Relaxed structures: P-3m1 PtSe2(0001) on Fm-3m Cu(111)

3 cells of PtSe2(0001) on 7 of Cu(111), with [1-100] along [2-31]; the film is strained by +3.4% and +3.4% in the plane and −4.9% along its normal. The learned potential PET-MAD placed the film on the substrate, for up to three pairs of terminations. DFT then relaxed up to 6 Å on each side of the interface, with the rest of the substrate held and the rest of the film rigid, and the same atoms of each slab alone.

The interface (42 Cu, 9 Pt and 18 Se atoms), relaxed in r2SCAN+rVV10:
69
Lattice="-1.262 6.5574 0 -5.0479 -4.3716 0 0 0 38.4" pbc="T T F"
Cu -5.047 -1.462 6.779
Cu -2.523 -1.462 6.779
Cu -3.785 0.724 6.779
Cu -1.261 0.724 6.779
Cu -5.047 2.91 6.779
Cu -2.523 2.91 6.779
Cu -1.261 5.095 6.779
Cu -5.048 -2.92 8.807
Cu -3.786 -0.734 8.807
Cu -1.262 -0.734 8.807
Cu -5.048 1.452 8.807
Cu -2.524 1.452 8.807
Cu -3.786 3.638 8.807
Cu -1.262 3.638 8.807
Cu -3.781 -2.184 10.839
Cu -5.043 0.002 10.839
Cu -2.519 0.002 10.839
Cu -6.305 2.188 10.839
Cu -3.781 2.188 10.839
Cu -1.257 2.188 10.839
Cu -2.519 4.374 10.839
Cu -5.044 -1.453 12.879
Cu -2.519 -1.463 12.89
Cu -3.783 0.728 12.896
Cu -1.264 0.725 12.883
Cu -5.042 2.911 12.88
Cu -2.517 2.914 12.89
Cu -1.262 5.101 12.89
Cu -5.043 -2.919 14.895
Cu -3.78 -0.739 14.932
Cu -1.267 -0.731 14.941
Cu -5.047 1.456 14.936
Cu -2.515 1.452 14.938
Cu -3.781 3.622 14.936
Cu -1.244 3.641 14.939
Cu -3.787 -2.199 16.946
Cu -2.521 4.362 16.941
Cu -5.047 -4.369 16.95
Cu -5.045 0.008 16.981
Cu -2.53 -0.015 16.987
Cu -3.768 2.174 16.992
Cu -1.246 2.176 16.953
Se -5.065 -3.014 19.112
Se -3.802 0.638 19.117
Se -2.537 4.281 19.269
Pt -5.483 -0.824 20.484
Pt -1.698 -0.092 20.487
Pt -4.222 2.824 20.481
Se -3.397 -1.55 21.699
Se -5.894 1.377 21.695
Se -2.112 2.079 21.701
Se -5.071 -3.008 24.097
Se -3.809 0.635 24.097
Se -2.547 4.278 24.097
Pt -5.493 -0.821 25.333
Pt -1.707 -0.093 25.333
Pt -4.231 2.822 25.333
Se -3.39 -1.55 26.567
Se -5.914 1.364 26.567
Se -2.128 2.093 26.567
Se -5.071 -3.011 29.193
Se -3.809 0.632 29.193
Se -2.547 4.275 29.193
Pt -5.492 -0.826 30.416
Pt -1.706 -0.098 30.416
Pt -4.23 2.817 30.416
Se -3.389 -1.554 31.653
Se -5.913 1.36 31.653
Se -2.127 2.089 31.653

The strained slab of P-3m1 PtSe2(0001) alone (9 Pt and 18 Se atoms), relaxed in r2SCAN+rVV10:
27
Lattice="-1.262 6.5574 0 -5.0479 -4.3716 0 0 0 25.92" pbc="T T F"
Se -5.061 -3.027 6.672
Se -3.799 0.616 6.671
Se -2.537 4.259 6.671
Pt -5.481 -0.841 7.918
Pt -1.696 -0.113 7.918
Pt -4.219 2.802 7.918
Se -3.378 -1.57 9.144
Se -5.902 1.345 9.144
Se -2.116 2.073 9.144
Se -5.066 -3.025 11.726
Se -3.804 0.618 11.726
Se -2.542 4.261 11.726
Pt -5.488 -0.838 12.962
Pt -1.702 -0.11 12.962
Pt -4.226 2.805 12.962
Se -3.385 -1.567 14.196
Se -5.909 1.347 14.196
Se -2.123 2.076 14.196
Se -5.066 -3.028 16.822
Se -3.804 0.615 16.822
Se -2.542 4.258 16.822
Pt -5.487 -0.843 18.045
Pt -1.701 -0.115 18.045
Pt -4.225 2.8 18.045
Se -3.384 -1.571 19.282
Se -5.908 1.343 19.282
Se -2.122 2.072 19.282
